Relaxed surfaces of Ca2MgIrO6 (P21/c)

Miller indices refer to the conventional cell with roughly a = 5.4 Å, b = 5.6 Å, c = 9.5 Å, beta = 125.0°. A slab's termination, or an adsorbate's site, needn't be the most stable one. Unless it was free, the lattice is the bulk crystal's, which may come from another functional.

A (010) slab (8 Ca, 4 Ir, 4 Mg and 24 O atoms), relaxed in r2SCAN:
40
Lattice="5.3823 0 0 -0.0005 7.6728 0 0 0 26.5298" pbc="T T F"
O 1.061 4.321 7.633
O 3.781 3.561 8.086
O 0.429 1.92 8.93
Ca 2.689 5.44 8.906
Ir 5.368 3.816 9.006
O 4.927 5.807 9.229
Mg 0.1 0.044 9.369
Ca 2.698 2.098 9.501
O 1.865 7.346 10.086
O 1.525 4.098 10.258
O 4.295 3.51 10.717
O 4.275 0.407 10.822
Ca 0.025 5.609 11.543
O 2.193 1.841 11.764
Ir 2.696 7.666 11.841
Mg 2.679 3.823 11.938
O 3.141 5.805 11.99
Ca 5.295 1.993 12.186
O 1.096 7.302 12.852
O 0.995 4.162 13.081
O 3.686 0.326 13.449
O 3.787 3.465 13.678
Ca 2.603 5.83 14.343
O 0.45 1.968 14.539
Mg 5.37 7.659 14.592
Ir 0.005 3.83 14.688
O 4.884 5.677 14.766
Ca 2.716 1.772 14.987
O 1.584 4.244 15.708
O 1.604 7.346 15.812
O 4.216 0.262 16.272
O 4.557 3.51 16.444
Ca 0.006 5.934 17.028
Mg 2.791 3.88 17.16
O 2.236 1.971 17.3
Ir 2.677 7.652 17.523
Ca 5.38 1.603 17.623
O 3.12 5.757 17.6
O 1.089 7.397 18.444
O 3.752 0.485 18.897

A (10-1) slab (8 Ca, 4 Ir, 4 Mg and 24 O atoms), relaxed in r2SCAN:
40
Lattice="5.5513 0 0 0 7.6728 0 0 0 26.2134" pbc="T T F"
O 3.899 0.3 7.618
O 1.127 0.2 8.094
O 2.613 5.727 8.724
Ir 2.739 7.647 8.964
Ca 5.241 1.652 9.107
Mg 2.895 3.895 9.332
Ca 0.296 5.976 9.287
O 2.836 1.942 9.388
O 4.744 4.027 9.907
O 4.319 7.418 10.182
O 1.639 7.406 10.671
O 1.677 4.182 10.809
O 0.152 1.953 11.345
Ca 2.484 1.822 11.719
Ir 0.014 3.816 11.706
Ca 3.013 5.916 11.761
Mg 5.536 0.012 11.852
O 5.372 5.687 12.116
O 3.902 3.516 12.637
O 3.785 0.293 12.888
O 1.009 3.543 13.326
O 1.126 0.321 13.577
O 2.597 5.822 14.098
Mg 2.76 3.824 14.362
Ir 2.789 0.02 14.508
Ca 5.259 2.014 14.494
Ca 0.237 5.594 14.453
O 2.928 1.883 14.869
O 4.452 7.327 15.405
O 4.414 4.104 15.543
O 1.543 4.091 16.031
O 1.969 7.483 16.307
O 0.06 1.894 16.826
Ca 3.072 5.534 16.927
Mg 0.12 7.614 16.881
Ca 2.465 2.184 17.106
Ir 5.515 3.863 17.249
O 5.388 5.782 17.49
O 3.902 3.637 18.12
O 1.123 3.537 18.596

A (11-3) slab (16 Ca, 8 Ir, 8 Mg and 48 O atoms), relaxed in r2SCAN:
80
Lattice="7.7322 0 0 0.2387 10.8907 0 0 0 26.3137" pbc="T T F"
O 0.654 6.969 7.667
O 7.736 1.419 7.774
O 7.653 9.654 7.942
O 7.697 4.243 7.958
O 2.14 2.84 8.746
Ir 0.229 2.729 9.004
Ca 1.767 5.304 8.979
Ir 0.259 8.184 8.958
O 6.023 7.702 9.083
O 2.205 8.624 9.147
Ca 6.238 5.414 9.2
Ca 1.94 0.041 9.339
Ca 6.28 0.2 9.341
Mg 4.136 8.279 9.298
O 5.967 2.71 9.428
Mg 4.017 2.919 9.392
O 3.901 4.806 9.896
O 4.515 10.051 10.008
O 0.517 6.706 10.276
O 0.385 1.289 10.367
O 3.495 1.542 10.624
O 0.447 3.963 10.6
O 7.726 9.393 10.609
O 3.917 7.248 10.934
O 5.999 5.556 11.442
Ca 6.087 8.049 11.55
Ca 1.898 8.108 11.645
Ir 3.994 0.056 11.73
Ir 4.116 5.526 11.749
O 5.843 0.568 11.775
Ca 6.374 2.855 11.818
O 2.375 10.407 11.784
Mg 0.107 0.021 11.94
Ca 2.124 2.902 11.933
Mg 0.253 5.514 11.899
O 2.255 5.449 12.192
O 4.303 3.777 12.547
O 4.689 9.446 12.845
O 7.771 7.284 12.912
O 0.537 1.695 13.033
O 3.688 1.126 13.281
O 4.425 6.428 13.402
O 7.507 4.265 13.469
O 7.893 9.935 13.767
O 2.209 8.262 14.122
Mg 4.118 2.8 14.373
Mg 4.211 8.197 14.415
Ca 2.34 10.81 14.381
O 6.115 2.253 14.539
O 2.089 3.304 14.53
Ca 5.822 10.857 14.496
Ir 0.231 2.765 14.584
Ir 0.347 8.185 14.565
Ca 2.566 5.604 14.669
Ca 6.109 5.663 14.763
O 6.197 8.155 14.872
O 0.547 6.463 15.38
O 0.73 1.279 15.69
O 4.47 4.319 15.705
O 4.017 9.749 15.714
O 3.841 1.532 15.946
O 3.947 7.006 16.038
O 7.681 3.661 16.306
O 0.563 8.906 16.417
O 5.99 0.111 16.886
Mg 0.447 10.792 16.922
Ca 5.678 2.621 16.973
Ca 2.285 2.78 16.975
Mg 0.328 5.432 17.016
Ca 5.958 8.298 17.113
O 2.259 5.088 17.167
O 6.173 6.01 17.231
Ir 3.996 0.092 17.31
Ca 2.697 8.408 17.334
Ir 4.205 5.528 17.356
O 2.324 10.871 17.568
O 4.543 4.058 18.371
O 4.498 9.468 18.356
O 4.221 1.402 18.54
O 3.81 6.742 18.647

A (001) slab (8 Ca, 4 Ir, 4 Mg and 24 O atoms), relaxed in r2SCAN with the first 15 atoms held:
40
Lattice="5.3823 0 0 0 5.5513 0 0 0 28.8762" pbc="T T F"
O 2.216 2.631 11.466
O 4.252 1.692 12.986
O 3.721 4.367 12.955
Mg 0.001 0 13.324
Ir 2.692 2.776 13.324
O 1.662 1.184 13.693
O 1.132 3.859 13.663
Ca 0.069 2.47 15.232
O 3.168 2.92 15.183
O 4.907 0.145 15.302
Ca 2.624 5.246 15.253
O 1.561 1.083 16.822
O 1.03 3.96 16.792
Ir 0.001 0 17.161
Mg 2.692 2.776 17.161
O 3.095 2.974 7.468
O 5.002 0.146 7.602
Ca 5.213 2.503 7.749
Ca 2.755 5.14 7.757
O 1.6 1.032 9.186
O 1.003 3.924 9.154
Mg 2.667 2.741 9.429
Ir 0.021 5.545 9.485
O 4.375 1.612 9.826
O 3.81 4.486 9.808
Ca 2.756 0.31 11.407
Ca 5.312 3.086 11.425
O 0.463 5.409 11.357
O 4.342 1.584 17.548
O 3.823 4.458 17.529
O 0.476 5.415 19.028
Ca 2.767 0.258 19.138
O 2.145 2.634 19.095
Ca 5.238 3.074 19.145
O 4.119 1.641 20.649
O 3.803 4.287 20.656
Ir 2.583 2.806 20.896
Mg 0 0.079 20.98
O 1.587 1.301 21.337
O 1.204 3.969 21.308

A (111) slab (16 Ca, 8 Ir, 8 Mg and 48 O atoms), relaxed in r2SCAN:
80
Lattice="7.7322 0 0 -0.2395 10.8902 0 0 0 26.4494" pbc="T T F"
O 4.061 4.211 7.696
O 4.168 9.625 7.765
O 4.207 1.52 8.077
O 3.468 6.93 8.081
O 1.858 10.73 8.727
Ir 3.841 5.385 9.042
O 5.8 5.847 9.108
Ca 5.258 8.103 9.133
Ir 3.786 10.858 9.053
Ca 2.469 2.656 9.242
O 1.909 4.91 9.221
Ca 2.04 8.342 9.154
Mg -0.006 5.447 9.338
Mg 0.267 0.098 9.397
O 6.005 0.026 9.501
Ca 5.782 2.486 9.454
O 0.344 1.934 9.981
O 4.239 3.901 10.327
O 0.466 7.087 10.258
O 3.603 9.342 10.352
O 3.664 1.148 10.642
O 3.652 6.549 10.701
O 0.334 9.69 10.783
O 7.378 4.288 10.853
O 5.891 8.119 11.356
Ca 5.589 5.575 11.642
Ca 1.845 5.519 11.679
O 6.002 2.147 11.828
Ir 0.122 2.689 11.802
Mg 3.977 2.661 11.944
O 1.975 3.161 11.857
Ir 0.009 8.115 11.856
Mg 3.885 8.117 11.944
Ca 5.912 10.689 11.888
Ca 2.142 10.647 11.999
O 1.864 8.111 12.388
O 0.541 1.061 12.75
O 7.438 6.527 12.877
O 4.107 9.849 13.003
O 4.435 4.225 13.135
O 7.282 9.251 13.315
O 7.61 3.626 13.446
O 4.279 6.948 13.572
O 3.683 1.524 13.7
O 2.121 5.364 14.062
Ca 1.843 2.828 14.451
Mg 0.1 5.359 14.505
Mg 0.008 10.814 14.506
O 5.954 0.438 14.621
Ca 5.805 2.786 14.561
Ir 3.976 5.36 14.594
O 2.01 10.314 14.592
Ir 3.863 10.786 14.647
Ca 6.128 7.901 14.808
Ca 2.139 7.956 14.77
O 5.825 5.357 15.094
O 4.338 9.187 15.596
O 3.65 3.785 15.667
O 0.332 6.926 15.748
O 0.56 1.437 15.808
O 0.382 4.133 16.097
O 7.477 9.574 16.122
O 3.518 6.388 16.192
O 3.88 0.651 16.468
O 5.951 2.559 16.948
Ca 6.175 0.099 16.995
Mg 3.957 2.487 17.052
Mg 3.991 8.028 17.112
O 2.076 8.565 17.228
Ca 1.516 10.819 17.208
Ca 1.944 5.133 17.295
Ca 6.459 5.373 17.316
O 5.916 7.628 17.341
Ir 0.198 2.618 17.396
Ir 0.144 8.09 17.408
O 2.127 2.745 17.723
O 0.017 1.064 18.373
O 0.517 6.545 18.368
O 7.549 3.85 18.684
O -0.076 9.264 18.753
